Relaxed surfaces of La2O2Se (I4/mmm)

Miller indices refer to the conventional cell with roughly a = 4.0 Å, c = 12.7 Å. A slab's termination, or an adsorbate's site, needn't be the most stable one. Unless it was free, the lattice is the bulk crystal's, which may come from another functional.

A (001) slab (8 La, 8 O and 4 Se atoms), relaxed in r2SCAN+rVV10:
20
Lattice="5.6672 0 0 0 5.6672 0 0 0 28.3287" pbc="T T F"
Se 0 0 8.248
La 2.834 0 9.75
La 0 2.834 9.75
O 1.452 1.452 10.995
O 4.215 1.452 10.995
O 1.452 4.215 10.995
O 4.215 4.215 10.995
La 0 0 12.156
La 2.834 2.834 12.312
Se 2.834 0 14.164
Se 0 2.834 14.164
La 0 0 16.017
La 2.834 2.834 16.172
O 1.381 1.381 17.334
O 4.286 1.381 17.334
O 1.381 4.286 17.334
O 4.286 4.286 17.334
La 2.834 0 18.579
La 0 2.834 18.579
Se 2.834 2.834 20.08

A (001) slab (4 La, 4 O and 2 Se atoms), relaxed in r2SCAN+rVV10 with the first 4 atoms held:
10
Lattice="4.0073 0 0 0 4.0073 0 0 0 26.4012" pbc="T T F"
O 2.004 0 10.992
O 0 2.004 10.992
La 0 0 12.237
Se 2.004 2.004 14.164
Se 0 0 8.083
La 2.004 2.004 9.628
La 0 0 15.915
O 2.004 0 17.28
O 0 2.004 17.28
La 2.004 2.004 18.41

A (103) slab (10 La, 10 O and 5 Se atoms), relaxed in r2SCAN+rVV10:
25
Lattice="4.0073 0 0 -2.0037 8.7397 0 0 0 28.7305" pbc="T T F"
O 2.004 2.279 7.805
La 0 8.701 8.502
La 0 3.155 8.578
Se 2.004 6.031 8.672
O 0 0.906 9.243
O 0 8.328 10.75
La 0 5.996 11.308
Se 2.004 3.205 11.407
La 0 0.466 11.618
O 2.004 6.933 12.2
O 0 5.525 13.639
La 0 3.253 14.244
Se 2.004 0.471 14.365
La 2.004 6.429 14.487
O 2.004 4.157 15.092
O 0 2.749 16.531
La 0 0.476 17.112
Se 0 6.477 17.323
La 2.004 3.686 17.422
O 2.004 1.354 17.981
O 0 0.037 19.487
Se 0 3.651 20.059
La 2.004 0.981 20.228
La 2.004 6.527 20.153
O 0 7.403 20.925

A (105) slab (24 La, 24 O and 12 Se atoms), relaxed in r2SCAN+rVV10:
60
Lattice="8.0147 0 0 -2.0037 11.8582 0 0 0 28.5039" pbc="T T F"
Se 0.002 0.511 7.97
O 1.984 5.241 8.39
O 6.034 5.242 8.397
La 1.896 2.905 8.504
La 6.12 2.907 8.506
O 4.008 3.419 9.325
La 4.008 5.851 9.36
La 0.005 5.969 9.395
O 0.002 3.613 9.558
Se 2.011 8.486 10.087
Se 6.002 8.424 10.157
O 2.015 1.734 10.488
O 6 1.732 10.487
La -0.074 11.109 10.471
La 4.08 11.103 10.473
O 2.003 11.83 11.405
La 4.008 2.348 11.546
O 0 0 11.576
La -0.001 2.345 11.595
Se 5.985 5.043 12.093
Se 2.025 5.081 12.065
O -0.012 10.201 12.625
O 4.019 10.197 12.625
La 0 7.822 12.664
La 4.007 7.801 12.662
La 2.005 10.839 13.623
O 2.005 8.511 13.727
O 6.009 8.5 13.745
La 6.008 10.821 13.71
Se 2.015 1.715 14.244
Se 6 1.688 14.259
La 0.003 4.44 14.794
O 4.006 6.75 14.777
O 0.002 6.762 14.759
La 4.006 4.422 14.881
La 6.011 7.439 15.84
La 2.004 7.46 15.842
O 1.992 5.065 15.879
O 6.023 5.06 15.879
Se 0.026 10.218 16.411
Se 3.986 10.18 16.438
La 0.001 1.058 16.909
O 0 3.404 16.928
La 4.006 1.055 16.958
O 4.008 3.432 17.099
O 2.015 1.671 18.017
O 5.999 1.669 18.016
La 1.931 4.158 18.031
La 6.085 4.153 18.033
Se 0.009 6.838 18.347
Se 4 6.775 18.417
O 6.009 11.648 18.946
La 6.006 9.293 19.109
La 2.003 9.41 19.144
O 2.003 11.842 19.179
La 1.894 0.496 19.998
La 6.118 0.498 19.999
O -0.023 10.019 20.107
O 4.027 10.02 20.114
Se -0.002 2.892 20.533

A (102) slab (14 La, 14 O and 7 Se atoms), relaxed in r2SCAN+rVV10:
35
Lattice="4.0073 0 0 0 15.0079 0 0 0 27.1336" pbc="T T F"
La 0 6.444 7.762
O 2.004 7.516 8.012
O 2.004 0.34 8.548
Se 2.004 4.081 8.535
La 0 1.363 9.133
La 2.004 13.242 9.718
O 0 6.951 9.928
Se 0 10.719 10.298
O 0 14.332 10.263
La 2.004 8.077 10.405
La 0 4.858 11.143
O 2.004 6.018 11.696
Se 2.004 2.091 11.836
O 2.004 13.327 11.999
La 0 14.373 12.656
La 2.004 11.11 13.055
O 0 4.909 13.446
Se 0 8.588 13.567
O 0 12.266 13.688
La 2.004 6.065 14.078
La 0 2.802 14.478
O 2.004 3.849 15.135
Se 2.004 0.077 15.298
O 2.004 11.158 15.438
La 0 12.318 15.99
La 2.004 9.099 16.729
Se 0 6.456 16.835
O 0 2.844 16.87
O 0 10.224 17.206
La 2.004 3.934 17.416
La 0 0.804 18.001
O 2.004 1.828 18.586
Se 2.004 13.094 18.598
O 2.004 9.66 19.122
La 0 10.731 19.371
